Relaxed structures: Fm-3m KBr(100) on I4/mmm Sr4As2O(001)

1 cell of KBr(100) on 1 of Sr4As2O(001), with [01-1] along [010]; the film is strained by +4.5% and +4.5% in the plane and −1.0% along its normal. The learned potential PET-MAD placed the film on the substrate, for up to three pairs of terminations. DFT then relaxed up to 6 Å on each side of the interface, with the rest of the substrate held and the rest of the film rigid, and the same atoms of each slab alone.

The interface (6 As, 6 Br, 6 K, 3 O and 12 Sr atoms), relaxed in r2SCAN+rVV10:
33
Lattice="4.8388 0 0 0 4.8388 0 0 0 56" pbc="T T F"
Sr 0.001 0.007 7.472
As 2.416 2.415 8.006
O 0 4.838 10.076
Sr 2.418 0 10.203
Sr 4.836 2.42 10.205
As 2.419 2.419 12.461
Sr 0 0 13.071
Sr 2.419 2.419 15.573
As 0 0 16.183
Sr 2.419 0 18.398
Sr 0 2.419 18.398
O 2.419 2.419 18.398
As 0 0 20.613
Sr 2.419 2.419 21.222
Sr 0 0 23.724
As 2.419 2.419 24.334
Sr 2.418 0 26.566
O 4.837 0 26.625
Sr 4.837 2.419 26.567
As 2.417 2.419 28.785
Sr 4.836 4.838 29.295
K 2.407 2.418 32.196
Br 4.826 4.838 32.36
Br 2.384 2.42 35.516
K 4.803 0 35.571
Br 4.795 0.001 38.787
K 2.376 2.42 38.787
K 4.795 0.001 42.026
Br 2.376 2.42 42.026
K 2.388 2.428 45.281
Br 4.788 4.837 45.265
K 4.796 0 48.494
Br 2.376 2.417 48.52

The strained slab of Fm-3m KBr(100) alone (6 Br and 6 K atoms), relaxed in r2SCAN+rVV10:
12
Lattice="4.8388 0 0 0 4.8388 0 0 0 30.24" pbc="T T F"
Br 4.781 0.012 7.001
K 2.358 2.435 7.03
K 4.787 4.835 10.24
Br 2.363 2.424 10.256
Br 4.782 0 13.506
K 2.363 2.42 13.506
K 4.782 0 16.744
Br 2.363 2.42 16.744
K 2.375 2.428 20
Br 4.775 4.837 19.984
Br 2.362 2.417 23.239
K 4.783 4.838 23.213
